Relaxed structures from a DFT study of Li on C's site in SiC (P63mc); 4H polytype, quasi-cubic (k) C site, Li relaxed off the site, like an interstitial beside a vacancy

They can include metastable forms, forms that only their symmetry keeps from distorting, and reference structures, such as a clean host or a free molecule. Many lattices were held, and may come from another functional.

A supercell with the defect (35 C, 1 Li and 36 Si atoms, charge +3), relaxed in r2SCAN:
72
Lattice="9.228 0 0 4.614 7.9917 0 0 0 10.0714" pbc="T T T"
Si 4.612 2.662 0.003
Li 1.386 0.8 1.29
C 6.167 0.015 1.875
C 1.532 2.65 1.883
C 4.613 2.662 1.89
C 7.666 2.664 1.881
C 3.096 5.333 1.877
C 6.139 5.306 1.879
C 9.228 5.327 1.883
C 7.675 7.99 1.885
Si 6.138 1.782 2.538
Si 4.612 4.423 2.538
Si 7.699 4.446 2.536
Si 10.76 4.458 2.533
Si 9.242 7.088 2.534
Si 3.119 1.8 2.574
Si 9.171 1.965 2.642
Si 6.287 6.958 2.642
Si 12.224 7.057 2.563
C 3.078 1.776 4.435
C 6.149 1.778 4.418
C 4.615 4.435 4.418
C 7.691 4.44 4.415
C 10.768 4.44 4.41
C 9.23 7.104 4.41
C 12.312 7.108 4.411
C 9.223 1.785 4.453
C 6.158 7.093 4.453
Si 6.144 0.01 5.038
Si 3.081 5.314 5.038
Si 9.229 5.328 5.043
Si 13.84 7.99 5.045
Si 3.097 0.007 5.057
Si 1.555 2.677 5.057
Si 4.619 2.666 5.056
Si 7.663 2.676 5.06
Si 6.149 5.297 5.061
C 4.614 2.663 6.934
C 7.683 2.671 6.931
C 10.765 2.668 6.934
C 6.156 5.317 6.932
C 9.228 5.327 6.919
C 12.297 5.324 6.915
C 7.694 7.987 6.933
C 10.76 7.986 6.917
C 13.838 7.989 6.934
Si 1.553 0.895 7.51
Si 4.617 0.891 7.55
Si 7.662 0.901 7.508
Si 3.082 3.552 7.55
Si 9.222 3.56 7.545
Si 4.611 6.183 7.508
Si 7.694 6.205 7.545
Si 10.762 6.213 7.546
Si 6.145 3.547 7.566
C 1.541 0.888 9.443
C 4.62 0.889 9.446
C 7.658 0.902 9.431
C 3.081 3.556 9.446
C 9.216 3.559 9.439
C 4.61 6.18 9.431
C 7.691 6.2 9.439
C 10.764 6.214 9.443
C 6.148 3.548 9.459
Si 13.793 7.963 9.682
Si 10.758 2.727 10.02
Si 7.741 7.952 10.021
Si 7.689 2.677 10.06
Si 6.163 5.318 10.059
Si 9.23 5.328 10.062
Si 12.288 5.324 10.059
Si 10.755 7.979 10.058

A supercell with the defect (127 C, 1 Li and 128 Si atoms, charge +3), relaxed in r2SCAN:
256
Lattice="12.304 0 0 6.152 10.6556 0 0 0 20.1428" pbc="T T T"
Li 1.377 0.796 1.285
C 6.153 0.006 1.881
C 9.247 0.017 1.873
C 13.831 2.649 1.88
C 4.616 2.665 1.885
C 7.686 2.665 1.885
C 10.742 2.674 1.879
C 3.081 5.326 1.881
C 6.15 5.324 1.885
C 9.222 5.324 1.882
C 12.301 5.328 1.883
C 4.638 8 1.874
C 7.686 7.965 1.879
C 10.764 7.988 1.883
C 13.847 7.994 1.882
C 9.21 10.654 1.88
Si 6.157 1.78 2.528
Si 9.208 1.789 2.534
Si 4.62 4.443 2.528
Si 7.687 4.438 2.527
Si 10.755 4.47 2.53
Si 13.84 4.471 2.533
Si 6.153 7.081 2.534
Si 9.248 7.079 2.53
Si 12.31 7.107 2.525
Si 15.372 7.105 2.529
Si 10.792 9.75 2.534
Si 13.839 9.759 2.53
Si 3.122 1.803 2.57
Si 12.244 1.975 2.642
Si 7.83 9.618 2.641
Si 16.838 9.722 2.562
C 3.081 1.779 4.43
C 6.154 1.778 4.414
C 9.228 1.782 4.416
C 12.3 1.789 4.45
C 4.616 4.441 4.414
C 7.692 4.441 4.414
C 10.767 4.443 4.414
C 13.845 4.442 4.412
C 6.156 7.101 4.416
C 9.231 7.103 4.414
C 12.309 7.107 4.411
C 15.386 7.109 4.411
C 7.699 9.758 4.45
C 10.769 9.77 4.413
C 13.849 9.771 4.411
C 16.929 9.774 4.411
Si 6.158 0.005 5.049
Si 3.083 5.331 5.049
Si 13.845 7.993 5.049
Si -0.001 -0.001 5.064
Si 3.1 0.009 5.07
Si 9.219 0.013 5.053
Si 1.558 2.681 5.07
Si 4.627 2.672 5.059
Si 7.685 2.669 5.051
Si 10.738 2.681 5.074
Si 6.154 5.321 5.051
Si 9.224 5.326 5.052
Si 12.304 5.334 5.051
Si 4.621 7.978 5.053
Si 7.691 7.959 5.074
Si 10.771 7.989 5.051
C 0.002 0.001 6.926
C 3.078 0 6.934
C 6.154 0 6.925
C 9.232 0 6.924
C 1.539 2.666 6.934
C 4.616 2.665 6.931
C 7.69 2.665 6.927
C 10.764 2.667 6.937
C 3.077 5.329 6.925
C 6.153 5.327 6.927
C 9.228 5.328 6.928
C 12.305 5.329 6.926
C 4.616 7.994 6.924
C 7.691 7.988 6.937
C 10.767 7.992 6.926
C 13.844 7.993 6.924
Si 1.54 0.889 7.57
Si 4.619 0.889 7.568
Si 7.689 0.889 7.563
Si 10.763 0.888 7.568
Si 3.08 3.555 7.568
Si 6.153 3.552 7.567
Si 9.222 3.554 7.57
Si 12.303 3.557 7.569
Si 4.614 6.214 7.563
Si 7.689 6.209 7.57
Si 10.765 6.215 7.564
Si 13.842 6.217 7.562
Si 6.151 8.877 7.568
Si 9.232 8.876 7.569
Si 12.305 8.879 7.562
Si 15.379 8.879 7.562
C 7.689 0.886 9.449
C 4.612 6.215 9.449
C 10.764 6.214 9.449
C 13.84 6.214 9.448
C 12.302 8.878 9.448
C 15.378 8.878 9.447
C 1.536 0.886 9.451
C 4.613 0.886 9.452
C 10.765 0.886 9.451
C 3.074 3.551 9.452
C 6.15 3.55 9.451
C 9.225 3.55 9.453
C 12.302 3.551 9.451
C 7.688 6.213 9.453
C 6.15 8.878 9.451
C 9.226 8.878 9.451
Si -0.001 -0.001 10.075
Si 1.537 2.664 10.075
Si 4.613 2.663 10.076
Si 7.688 2.663 10.075
Si 10.765 2.664 10.075
Si 6.15 5.326 10.075
Si 9.227 5.327 10.076
Si 12.303 5.328 10.074
Si 15.379 5.328 10.074
Si 7.689 7.99 10.075
Si 10.766 7.99 10.074
Si 13.841 7.991 10.072
Si 16.916 7.991 10.073
Si 9.228 10.654 10.075
Si 12.304 10.654 10.074
Si 15.378 10.654 10.073
C -0.001 -0.001 11.96
C 3.075 -0.001 11.96
C 6.151 0 11.958
C 9.227 -0.001 11.959
C 1.537 2.663 11.96
C 4.613 2.663 11.96
C 7.688 2.663 11.959
C 10.765 2.663 11.96
C 3.075 5.327 11.958
C 6.151 5.327 11.959
C 9.227 5.327 11.959
C 12.303 5.328 11.958
C 4.613 7.991 11.959
C 7.689 7.991 11.96
C 10.766 7.991 11.958
C 13.841 7.991 11.957
Si 3.077 1.777 12.584
Si 6.152 1.776 12.585
Si 9.226 1.776 12.583
Si 12.304 1.777 12.582
Si 4.614 4.44 12.585
Si 7.69 4.44 12.585
Si 10.766 4.442 12.583
Si 13.842 4.441 12.583
Si 6.151 7.102 12.583
Si 9.229 7.103 12.583
Si 12.305 7.104 12.583
Si 15.379 7.103 12.582
Si 7.69 9.767 12.582
Si 10.767 9.767 12.583
Si 13.841 9.767 12.582
Si 16.917 9.767 12.581
C 3.077 1.777 14.482
C 6.153 1.777 14.482
C 9.227 1.777 14.479
C 12.304 1.777 14.483
C 4.614 4.441 14.481
C 7.691 4.441 14.482
C 10.767 4.444 14.479
C 13.842 4.442 14.48
C 6.152 7.103 14.479
C 9.231 7.103 14.479
C 12.306 7.105 14.479
C 15.378 7.104 14.478
C 7.691 9.768 14.483
C 10.768 9.768 14.48
C 13.841 9.767 14.478
C 16.917 9.768 14.481
Si 3.079 -0.001 15.086
Si 6.152 0 15.093
Si 9.222 0 15.084
Si 12.302 -0.001 15.079
Si 1.539 2.668 15.086
Si 4.616 2.665 15.094
Si 7.688 2.665 15.096
Si 10.762 2.669 15.083
Si 3.076 5.328 15.093
Si 6.152 5.326 15.096
Si 9.227 5.327 15.094
Si 12.303 5.331 15.092
Si 4.61 7.987 15.084
Si 7.692 7.986 15.083
Si 10.768 7.99 15.092
Si 13.841 7.991 15.093
C 4.613 2.664 16.991
C 7.687 2.664 16.992
C 10.761 2.673 16.982
C 13.84 2.669 16.991
C 6.15 5.326 16.992
C 9.227 5.327 16.991
C 12.303 5.331 16.987
C 15.378 5.328 16.989
C 7.695 7.983 16.982
C 10.768 7.989 16.987
C 13.84 7.991 16.989
C 16.91 7.984 16.983
C 9.232 10.651 16.991
C 12.303 10.653 16.989
C 15.369 10.652 16.983
C 18.451 10.653 17.003
Si 1.552 0.896 17.559
Si 4.621 0.89 17.604
Si 7.681 0.889 17.611
Si 10.733 0.904 17.559
Si 3.082 3.557 17.604
Si 6.15 3.551 17.615
Si 9.218 3.555 17.612
Si 12.296 3.562 17.598
Si 4.611 6.207 17.611
Si 7.688 6.205 17.612
Si 10.763 6.214 17.611
Si 13.84 6.216 17.612
Si 6.15 8.843 17.559
Si 9.232 8.867 17.598
Si 12.303 8.877 17.612
Si 15.373 8.875 17.606
C 1.54 0.889 19.506
C 4.619 0.888 19.51
C 7.686 0.887 19.514
C 10.731 0.904 19.495
C 6.147 3.548 19.517
C 9.223 3.55 19.516
C 3.079 3.556 19.51
C 12.29 3.563 19.504
C 4.612 6.212 19.514
C 7.686 6.211 19.516
C 10.761 6.212 19.514
C 13.839 6.215 19.514
C 6.149 8.84 19.495
C 9.23 8.861 19.504
C 12.302 8.877 19.514
C 15.378 8.878 19.511
Si 18.406 10.626 19.727
Si 4.615 2.664 20.137
Si 7.685 2.663 20.138
Si 10.76 2.684 20.126
Si 13.834 2.732 20.085
Si 6.149 5.323 20.138
Si 9.226 5.326 20.134
Si 12.299 5.342 20.133
Si 15.378 5.336 20.132
Si 7.704 7.976 20.126
Si 10.776 7.98 20.133
Si 13.838 7.989 20.133
Si 16.899 7.978 20.125
Si 9.283 10.614 20.084
Si 12.31 10.65 20.132
Si 15.359 10.645 20.124

A supercell with the defect (35 C, 1 Li and 36 Si atoms, charge +3), relaxed in HSE06 with r2SCAN's correction to the forces for the k-mesh:
72
Lattice="9.2062 0 0 4.6031 7.9728 0 0 0 10.0483" pbc="T T T"
Li 1.378 0.796 1.276
C 6.155 0.015 1.865
C 1.525 2.64 1.873
C 4.6 2.655 1.879
C 7.648 2.656 1.871
C 3.09 5.322 1.867
C 6.123 5.294 1.869
C 9.205 5.314 1.872
C 7.653 7.971 1.875
Si 6.125 1.779 2.526
Si 4.603 4.415 2.526
Si 7.683 4.437 2.523
Si 10.737 4.449 2.52
Si 9.222 7.074 2.52
Si 3.111 1.796 2.561
Si 9.151 1.958 2.632
Si 6.27 6.945 2.632
Si 12.203 7.046 2.552
C 3.075 1.778 4.418
C 6.14 1.78 4.401
C 9.207 1.786 4.44
C 4.61 4.431 4.401
C 7.678 4.436 4.397
C 10.747 4.436 4.392
C 6.148 7.083 4.44
C 9.214 7.093 4.392
C 12.289 7.098 4.396
Si 3.092 0.01 5.039
Si 6.131 0.013 5.02
Si 9.206 0.002 5.032
Si 1.553 2.675 5.04
Si 4.61 2.663 5.038
Si 7.647 2.674 5.042
Si 3.075 5.305 5.019
Si 6.138 5.289 5.043
Si 9.21 5.319 5.024
C 4.603 2.657 6.912
C 7.665 2.667 6.908
C 10.739 2.663 6.913
C 6.142 5.304 6.91
C 9.207 5.315 6.897
C 12.267 5.311 6.893
C 7.677 7.968 6.911
C 10.734 7.967 6.894
C 13.805 7.97 6.92
Si 1.55 0.893 7.486
Si 4.604 0.887 7.527
Si 7.637 0.9 7.484
Si 3.072 3.542 7.527
Si 6.128 3.536 7.543
Si 9.197 3.55 7.521
Si 4.597 6.162 7.484
Si 7.674 6.188 7.522
Si 10.734 6.196 7.522
C 1.533 0.883 9.415
C 4.602 0.883 9.419
C 7.632 0.896 9.402
C 3.068 3.543 9.419
C 6.126 3.535 9.431
C 9.188 3.546 9.411
C 4.593 6.159 9.402
C 7.666 6.181 9.411
C 10.733 6.195 9.415
Si 13.759 7.943 9.621
Si 4.597 2.654 10.045
Si 7.667 2.669 10.031
Si 10.729 2.719 9.991
Si 6.145 5.304 10.03
Si 9.204 5.314 10.032
Si 12.255 5.31 10.03
Si 7.719 7.931 9.992
Si 10.727 7.958 10.029

A supercell with the defect (35 C, 1 Li and 36 Si atoms, charge +3), relaxed in PBEsol with r2SCAN's correction to the forces for the k-mesh:
72
Lattice="9.2371 0 0 4.6185 7.9995 0 0 0 10.0796" pbc="T T T"
Li 1.382 0.798 1.286
C 6.174 0.015 1.87
C 1.532 2.652 1.878
C 4.615 2.664 1.883
C 7.67 2.667 1.874
C 3.1 5.339 1.872
C 6.144 5.308 1.872
C 9.237 5.332 1.877
C 7.681 7.997 1.88
Si 6.144 1.785 2.533
Si 4.618 4.428 2.533
Si 7.71 4.453 2.531
Si 10.773 4.465 2.528
Si 9.255 7.098 2.528
Si 3.122 1.802 2.57
Si 9.18 1.97 2.64
Si 6.294 6.965 2.639
Si 12.249 7.072 2.554
C 3.087 1.785 4.433
C 6.161 1.787 4.414
C 4.626 4.446 4.414
C 7.705 4.452 4.411
C 10.784 4.451 4.406
C 9.246 7.118 4.406
C 12.332 7.123 4.408
C 9.238 1.793 4.455
C 6.169 7.107 4.455
Si 0.001 0.002 5.048
Si 6.154 0.014 5.034
Si 3.087 5.324 5.033
Si 9.242 5.338 5.039
Si 3.103 0.011 5.055
Si 1.56 2.684 5.056
Si 4.626 2.672 5.053
Si 7.673 2.683 5.058
Si 6.158 5.306 5.059
C 4.618 2.666 6.933
C 7.691 2.675 6.93
C 10.775 2.672 6.936
C 6.162 5.322 6.932
C 9.238 5.333 6.918
C 12.308 5.329 6.914
C 7.702 7.994 6.934
C 10.77 7.994 6.916
C 13.852 7.996 6.94
Si 1.552 0.894 7.513
Si 4.619 0.89 7.549
Si 7.666 0.901 7.509
Si 3.082 3.554 7.549
Si 9.228 3.562 7.545
Si 4.613 6.186 7.509
Si 7.699 6.209 7.545
Si 10.77 6.217 7.545
Si 6.148 3.548 7.566
C 1.537 0.885 9.445
C 4.617 0.886 9.447
C 7.655 0.9 9.432
C 3.078 3.554 9.447
C 9.217 3.558 9.44
C 4.607 6.176 9.432
C 7.691 6.2 9.44
C 10.768 6.215 9.443
C 6.145 3.546 9.459
Si 13.801 7.968 9.68
Si 10.765 2.727 10.021
Si 7.744 7.957 10.023
Si 4.612 2.662 10.076
Si 7.691 2.679 10.061
Si 6.165 5.321 10.06
Si 9.235 5.331 10.063
Si 12.295 5.326 10.061
Si 10.76 7.985 10.06
